Relaxed structures: P63/mmc YCuO2(11-20) on F-43m GaN(111)A

1 cell of YCuO2(11-20) on 8 of GaN(111)A, with [1-100] along [10-1]; the film is strained by +4.3% and −2.9% in the plane and +0.0% along its normal. The learned potential PET-MAD placed the film on the substrate, for up to three pairs of terminations. DFT then relaxed up to 6 Å on each side of the interface, with the rest of the substrate held and the rest of the film rigid, and the same atoms of each slab alone.

The interface (22 Cu, 72 Ga, 72 N, 44 O and 22 Y atoms), relaxed in r2SCAN+rVV10:
232
Lattice="6.359 0 0 0 11.0142 0 0 0 56" pbc="T T F"
Ga 4.798 2.764 6.886
Ga 1.619 8.271 6.886
N 4.773 2.752 8.814
N 1.593 8.259 8.814
N 0.002 0 8.937
N 3.179 0 8.937
N 1.591 2.751 8.938
N 0 5.507 8.937
N 3.182 5.507 8.937
N 4.77 8.258 8.938
Ga 1.591 0.917 9.343
Ga 4.771 6.424 9.343
Ga 4.772 0.885 9.402
Ga 0.03 3.687 9.405
Ga 3.155 3.686 9.401
Ga 1.592 6.392 9.402
Ga 3.21 9.194 9.405
Ga 6.335 9.193 9.401
N 1.592 0.918 11.409
N 4.771 0.925 11.409
N 3.188 3.667 11.409
N 6.355 3.667 11.411
N 1.592 6.432 11.409
N 4.772 6.425 11.409
N 0.008 9.175 11.409
N 3.175 9.174 11.411
Ga 0.008 1.832 12.009
Ga 3.177 1.832 12.009
Ga 1.593 4.589 12.008
Ga 4.771 4.595 12.009
Ga 3.187 7.339 12.009
Ga 6.356 7.34 12.009
Ga 1.592 10.102 12.009
Ga 4.772 10.096 12.008
N 0 1.836 13.977
N 3.179 1.836 13.977
N 1.59 4.589 13.977
N 4.769 4.589 13.977
N 0 7.343 13.977
N 3.179 7.343 13.977
N 1.59 10.096 13.977
N 4.769 10.096 13.977
Ga 0 0 14.626
Ga 3.179 0 14.626
Ga 1.59 2.754 14.626
Ga 4.769 2.754 14.626
Ga 0 5.507 14.626
Ga 3.179 5.507 14.626
Ga 1.59 8.261 14.626
Ga 4.769 8.261 14.626
N 0 0 16.573
N 3.179 0 16.573
N 1.59 2.754 16.573
N 4.769 2.754 16.573
N 0 5.507 16.573
N 3.179 5.507 16.573
N 1.59 8.261 16.573
N 4.769 8.261 16.573
Ga 1.59 0.918 17.222
Ga 4.769 0.918 17.222
Ga 0 3.671 17.222
Ga 3.179 3.671 17.222
Ga 1.59 6.425 17.222
Ga 4.769 6.425 17.222
Ga 0 9.178 17.222
Ga 3.179 9.178 17.222
N 1.59 0.918 19.169
N 4.769 0.918 19.169
N 0 3.671 19.169
N 3.179 3.671 19.169
N 1.59 6.425 19.169
N 4.769 6.425 19.169
N 0 9.178 19.169
N 3.179 9.178 19.169
Ga 0 1.836 19.818
Ga 3.179 1.836 19.818
Ga 1.59 4.589 19.818
Ga 4.769 4.589 19.818
Ga 0 7.343 19.818
Ga 3.179 7.343 19.818
Ga 1.59 10.096 19.818
Ga 4.769 10.096 19.818
N 0 1.836 21.765
N 3.179 1.836 21.765
N 1.59 4.589 21.765
N 4.769 4.589 21.765
N 0 7.343 21.765
N 3.179 7.343 21.765
N 1.59 10.096 21.765
N 4.769 10.096 21.765
Ga 0 0 22.414
Ga 3.179 0 22.414
Ga 1.59 2.754 22.414
Ga 4.769 2.754 22.414
Ga 0 5.507 22.414
Ga 3.179 5.507 22.414
Ga 1.59 8.261 22.414
Ga 4.769 8.261 22.414
N 0 0 24.361
N 3.179 0 24.361
N 1.59 2.754 24.361
N 4.769 2.754 24.361
N 0 5.507 24.361
N 3.179 5.507 24.361
N 1.59 8.261 24.361
N 4.769 8.261 24.361
Ga 1.59 0.918 25.01
Ga 4.769 0.918 25.01
Ga 0 3.671 25.01
Ga 3.179 3.671 25.01
Ga 1.59 6.425 25.01
Ga 4.769 6.425 25.01
Ga 0 9.178 25.01
Ga 3.179 9.178 25.01
N 4.757 0.927 26.946
N 3.156 3.673 26.945
N 4.782 6.434 26.946
N 0.024 9.181 26.946
N 1.551 0.906 26.976
N 0.013 3.661 26.963
N 1.628 6.414 26.976
N 3.167 9.166 26.963
Ga 3.154 1.831 27.536
Ga 0.025 7.339 27.537
Ga 4.757 4.587 27.567
Ga 4.781 10.094 27.567
Ga 6.321 1.823 27.651
Ga 1.595 4.596 27.655
Ga 3.217 7.329 27.651
Ga 1.585 10.102 27.655
N 4.738 4.587 29.434
N 4.799 10.094 29.434
N 3.115 1.819 29.473
N 0.063 7.327 29.473
N 6.273 1.845 29.664
N 1.538 4.58 29.665
N 3.264 7.352 29.665
N 1.64 10.087 29.665
Ga 1.532 2.734 29.989
Ga 1.646 8.241 29.99
Ga 4.663 2.814 30.102
Ga 6.258 5.492 30.104
Ga 4.874 8.321 30.102
Ga 3.28 10.999 30.104
Y 3.238 5.428 30.969
Y 6.3 10.935 30.968
O 3.981 0.299 31.821
O 3.971 3.328 31.785
O 5.558 5.806 31.82
O 5.567 8.836 31.785
Cu 3.008 1.831 32.604
Cu 0.174 7.339 32.602
O 0.295 0.015 33.234
O 2.884 5.522 33.234
Cu 0.643 1.759 33.374
Cu 2.537 7.266 33.374
O 0.625 3.506 33.514
Y 4.993 4.409 33.457
O 2.554 9.013 33.514
Y 4.546 9.916 33.457
Y 1.686 4.659 35.042
Y 1.493 10.167 35.042
O 3.607 0.088 35.127
Cu 3.609 1.866 35.096
O 5.931 5.595 35.126
Cu 5.93 7.373 35.095
O 3.734 3.645 35.192
O 5.804 9.152 35.192
O 0.514 0.148 36.879
Cu 0.521 1.934 36.879
O 0.517 3.72 36.878
Y 4.769 4.688 36.879
O 2.665 5.655 36.879
Cu 2.658 7.441 36.879
O 2.662 9.227 36.879
Y 4.769 10.194 36.879
O 3.694 0.148 38.637
Cu 3.701 1.934 38.638
O 3.697 3.72 38.637
Y 1.59 4.688 38.637
O 5.845 5.655 38.637
Cu 5.838 7.441 38.638
O 5.842 9.227 38.637
Y 1.589 10.194 38.637
O 0.514 0.148 40.396
Cu 0.521 1.934 40.396
O 0.517 3.72 40.396
Y 4.769 4.688 40.396
O 2.665 5.655 40.396
Cu 2.658 7.441 40.397
O 2.662 9.227 40.396
Y 4.769 10.194 40.396
O 3.694 0.148 42.155
Cu 3.701 1.934 42.155
O 3.697 3.72 42.154
Y 1.59 4.688 42.154
O 5.845 5.655 42.155
Cu 5.838 7.441 42.155
O 5.842 9.227 42.154
Y 1.589 10.194 42.155
O 0.514 0.148 43.913
Cu 0.521 1.934 43.914
O 0.517 3.72 43.913
Y 4.769 4.688 43.913
O 2.665 5.655 43.913
Cu 2.658 7.441 43.914
O 2.662 9.227 43.913
Y 4.769 10.194 43.913
Y 1.589 4.689 45.618
Y 1.589 10.197 45.618
O 3.698 0.137 45.683
Cu 3.704 1.934 45.688
O 3.702 3.729 45.683
O 5.839 5.646 45.684
Cu 5.838 7.441 45.687
O 5.837 9.236 45.682
O 0.532 0.155 47.403
Cu 0.576 1.931 47.352
O 0.534 3.708 47.395
O 2.645 5.663 47.403
Cu 2.6 7.439 47.353
O 2.644 9.215 47.398
Y 4.768 4.687 47.549
Y 4.767 10.19 47.549
Cu 3.491 1.925 49.042
Y 1.587 4.679 48.99
Y 1.587 10.189 48.991
O 3.52 0.143 49.121
O 3.518 3.706 49.11
O 6.017 5.649 49.124
Cu 6.053 7.432 49.05
O 6.015 9.214 49.115

The strained slab of P63/mmc YCuO2(11-20) alone (22 Cu, 44 O and 22 Y atoms), relaxed in r2SCAN+rVV10:
88
Lattice="6.359 0 0 0 11.0142 0 0 0 30.72" pbc="T T F"
O 3.519 0.107 6.643
O 3.517 3.666 6.649
O 6.019 5.614 6.642
O 6.022 9.174 6.648
Cu 3.482 1.887 6.692
Cu 6.057 7.394 6.691
Y 1.59 4.643 6.766
Y 1.589 10.151 6.766
Y 4.769 4.644 8.205
Y 4.768 10.149 8.205
O 0.532 0.117 8.354
Cu 0.596 1.891 8.392
O 0.534 3.665 8.357
O 2.647 5.624 8.354
Cu 2.581 7.398 8.391
O 2.644 9.172 8.356
O 3.698 0.097 10.07
Cu 3.696 1.891 10.059
O 3.699 3.685 10.071
Y 1.591 4.646 10.135
O 5.841 5.605 10.07
Cu 5.844 7.398 10.059
O 5.84 9.192 10.072
Y 1.589 10.153 10.135
O 0.514 0.105 11.842
Cu 0.521 1.892 11.842
O 0.518 3.678 11.842
Y 4.77 4.646 11.842
O 2.665 5.613 11.842
Cu 2.659 7.399 11.843
O 2.662 9.184 11.842
Y 4.769 10.152 11.842
O 3.694 0.105 13.601
Cu 3.701 1.892 13.601
O 3.697 3.678 13.6
Y 1.59 4.646 13.601
O 5.845 5.613 13.601
Cu 5.838 7.399 13.601
O 5.842 9.184 13.601
Y 1.59 10.152 13.601
O 0.514 0.105 15.36
Cu 0.521 1.892 15.36
O 0.518 3.678 15.359
Y 4.77 4.646 15.359
O 2.665 5.613 15.36
Cu 2.659 7.399 15.36
O 2.662 9.184 15.359
Y 4.769 10.152 15.359
O 3.694 0.105 17.118
Cu 3.701 1.892 17.118
O 3.697 3.678 17.118
Y 1.59 4.646 17.118
O 5.845 5.613 17.118
Cu 5.838 7.399 17.119
O 5.842 9.184 17.118
Y 1.59 10.152 17.118
O 0.514 0.105 18.877
Cu 0.521 1.892 18.877
O 0.518 3.678 18.876
Y 4.77 4.646 18.877
O 2.665 5.613 18.877
Cu 2.659 7.399 18.877
O 2.662 9.184 18.877
Y 4.769 10.152 18.877
O 3.699 0.095 20.647
O 3.702 3.687 20.646
Y 1.589 4.647 20.581
O 5.839 5.603 20.648
O 5.837 9.194 20.646
Y 1.59 10.155 20.582
Cu 3.704 1.891 20.652
Cu 5.838 7.399 20.651
Cu 0.576 1.889 22.315
Cu 2.6 7.397 22.317
O 0.532 0.113 22.366
O 0.534 3.666 22.359
O 2.646 5.621 22.367
O 2.644 9.173 22.361
Y 4.768 4.645 22.512
Y 4.767 10.148 22.513
Cu 3.492 1.883 24.005
Y 1.587 4.637 23.953
Cu 6.053 7.39 24.014
Y 1.587 10.147 23.955
O 3.52 0.101 24.084
O 3.518 3.664 24.074
O 6.017 5.607 24.088
O 6.015 9.171 24.079

The interface (22 Cu, 72 Ga, 72 N, 44 O and 22 Y atoms), relaxed in r2SCAN+rVV10:
232
Lattice="6.359 0 0 0 11.0142 0 0 0 56" pbc="T T F"
N 1.621 2.769 7.553
N 4.746 2.767 7.556
N 3.185 5.475 7.556
N 1.567 8.274 7.556
N 4.8 8.276 7.553
N 0.005 10.982 7.556
Ga 3.185 3.671 8.099
Ga 0.005 9.178 8.099
Ga 1.376 1.044 8.168
Ga 4.993 1.042 8.17
Ga 0.004 3.416 8.169
Ga 1.814 6.549 8.17
Ga 4.556 6.551 8.168
Ga 3.184 8.923 8.169
N 1.61 0.908 10.1
N 4.754 0.907 10.1
N 0.002 3.691 10.099
N 3.182 3.671 10.119
N 1.574 6.414 10.1
N 4.789 6.416 10.1
N 0.003 9.179 10.119
N 3.181 9.198 10.099
Ga 3.182 1.857 10.739
Ga 1.61 4.579 10.739
Ga 4.753 4.579 10.738
Ga 0.002 7.364 10.739
Ga 1.574 10.086 10.738
Ga 4.79 10.086 10.739
Ga 0.002 1.836 10.768
Ga 3.182 7.343 10.768
N 0 1.836 12.69
N 3.179 1.836 12.69
N 1.59 4.589 12.69
N 4.769 4.589 12.69
N 0 7.343 12.69
N 3.179 7.343 12.69
N 1.59 10.096 12.69
N 4.769 10.096 12.69
Ga 0 0 13.339
Ga 3.179 0 13.339
Ga 1.59 2.754 13.339
Ga 4.769 2.754 13.339
Ga 0 5.507 13.339
Ga 3.179 5.507 13.339
Ga 1.59 8.261 13.339
Ga 4.769 8.261 13.339
N 0 0 15.286
N 3.179 0 15.286
N 1.59 2.754 15.286
N 4.769 2.754 15.286
N 0 5.507 15.286
N 3.179 5.507 15.286
N 1.59 8.261 15.286
N 4.769 8.261 15.286
Ga 1.59 0.918 15.935
Ga 4.769 0.918 15.935
Ga 0 3.671 15.935
Ga 3.179 3.671 15.935
Ga 1.59 6.425 15.935
Ga 4.769 6.425 15.935
Ga 0 9.178 15.935
Ga 3.179 9.178 15.935
N 1.59 0.918 17.882
N 4.769 0.918 17.882
N 0 3.671 17.882
N 3.179 3.671 17.882
N 1.59 6.425 17.882
N 4.769 6.425 17.882
N 0 9.178 17.882
N 3.179 9.178 17.882
Ga 0 1.836 18.531
Ga 3.179 1.836 18.531
Ga 1.59 4.589 18.531
Ga 4.769 4.589 18.531
Ga 0 7.343 18.531
Ga 3.179 7.343 18.531
Ga 1.59 10.096 18.531
Ga 4.769 10.096 18.531
N 0 1.836 20.478
N 3.179 1.836 20.478
N 1.59 4.589 20.478
N 4.769 4.589 20.478
N 0 7.343 20.478
N 3.179 7.343 20.478
N 1.59 10.096 20.478
N 4.769 10.096 20.478
Ga 0 0 21.127
Ga 3.179 0 21.127
Ga 1.59 2.754 21.127
Ga 4.769 2.754 21.127
Ga 0 5.507 21.127
Ga 3.179 5.507 21.127
Ga 1.59 8.261 21.127
Ga 4.769 8.261 21.127
N 0 0 23.074
N 3.179 0 23.074
N 1.59 2.754 23.074
N 4.769 2.754 23.074
N 0 5.507 23.074
N 3.179 5.507 23.074
N 1.59 8.261 23.074
N 4.769 8.261 23.074
Ga 1.59 0.918 23.724
Ga 4.769 0.918 23.724
Ga 0 3.671 23.724
Ga 3.179 3.671 23.724
Ga 1.59 6.425 23.724
Ga 4.769 6.425 23.724
Ga 0 9.178 23.724
Ga 3.179 9.178 23.724
N 3.22 3.663 25.636
N 3.137 9.17 25.635
N 1.574 0.906 25.69
N 4.762 0.962 25.666
N 0.054 3.65 25.708
N 4.784 6.413 25.69
N 1.595 6.469 25.666
N 6.304 9.157 25.708
Ga 1.668 4.628 26.245
Ga 4.689 10.135 26.244
Ga 3.155 1.852 26.313
Ga 4.802 4.566 26.299
Ga 3.202 7.359 26.313
Ga 1.556 10.073 26.299
Ga 0.001 1.805 26.399
Ga 6.357 7.311 26.399
N 1.852 4.732 28.127
N 4.504 10.239 28.127
N 4.848 4.527 28.234
N 1.509 10.034 28.234
N 3.075 1.916 28.27
N 3.281 7.423 28.27
N 6.334 1.717 28.451
N 0.023 7.224 28.451
Ga 2.938 0.122 28.921
Ga 4.7 2.721 28.923
Ga 1.583 2.983 28.907
Ga 0.165 5.228 28.907
Ga 3.418 5.628 28.922
Ga 1.656 8.228 28.923
Ga 4.774 8.489 28.905
Ga 6.192 10.736 28.905
N 0.577 3.92 30.345
N 5.781 9.426 30.342
O 2.206 0.55 30.742
O 4.149 6.057 30.742
O 4.394 2.472 30.831
O 1.961 7.979 30.832
Y 0.179 1.781 31.162
Cu 4.353 4.286 31.234
Y 6.176 7.288 31.161
Cu 2.002 9.793 31.233
Cu 1.073 4.31 32.314
Cu 5.281 9.819 32.298
O 5.398 0.639 32.677
Y 3.299 1.469 32.653
O 0.956 6.146 32.675
Y 3.056 6.977 32.653
O 1.274 2.484 32.868
O 5.082 7.992 32.868
Cu 4.219 4.209 34.35
O 2.193 0.482 34.422
O 4.293 2.428 34.449
O 4.161 5.989 34.422
O 2.061 7.935 34.448
Cu 2.135 9.716 34.351
Y 0.057 1.441 34.487
Y 6.297 6.947 34.486
O 5.285 0.502 36.219
Y 3.177 1.47 36.22
O 1.073 2.437 36.22
Cu 1.066 4.223 36.22
O 1.07 6.009 36.219
Y 3.177 6.976 36.22
O 5.281 7.944 36.22
Cu 5.288 9.73 36.22
O 2.105 0.502 37.978
Y 6.357 1.47 37.978
O 4.253 2.437 37.978
Cu 4.246 4.223 37.979
O 4.25 6.009 37.978
Y 6.356 6.976 37.978
O 2.102 7.944 37.978
Cu 2.109 9.73 37.979
O 5.285 0.502 39.737
Y 3.177 1.47 39.737
O 1.073 2.437 39.737
Cu 1.066 4.223 39.737
O 1.07 6.009 39.737
Y 3.177 6.976 39.737
O 5.281 7.944 39.737
Cu 5.288 9.73 39.737
O 2.105 0.502 41.495
Y 6.357 1.47 41.495
O 4.253 2.437 41.496
Cu 4.246 4.223 41.496
O 4.25 6.009 41.495
Y 6.356 6.976 41.496
O 2.102 7.944 41.496
Cu 2.109 9.73 41.496
O 5.285 0.502 43.254
Y 3.177 1.47 43.254
O 1.073 2.437 43.254
Cu 1.066 4.223 43.255
O 1.07 6.009 43.254
Y 3.177 6.976 43.254
O 5.281 7.944 43.254
Cu 5.288 9.73 43.255
O 2.11 0.511 45.024
Y 6.356 1.471 44.959
O 4.247 2.428 45.025
Cu 4.246 4.223 45.028
O 4.245 6.018 45.023
Y 6.356 6.979 44.959
O 2.106 7.934 45.024
Cu 2.112 9.73 45.029
O 5.301 0.49 46.736
O 1.053 2.445 46.744
Cu 1.008 4.221 46.694
O 1.052 5.997 46.739
O 5.299 7.951 46.744
Cu 5.343 9.728 46.693
Y 3.176 1.469 46.89
Y 3.175 6.972 46.89
Y 6.354 1.461 48.331
Y 6.354 6.972 48.332
Cu 4.461 4.214 48.391
Cu 1.899 9.721 48.383
O 1.926 0.488 48.451
O 4.425 2.432 48.465
O 4.423 5.996 48.456
O 1.928 7.939 48.462
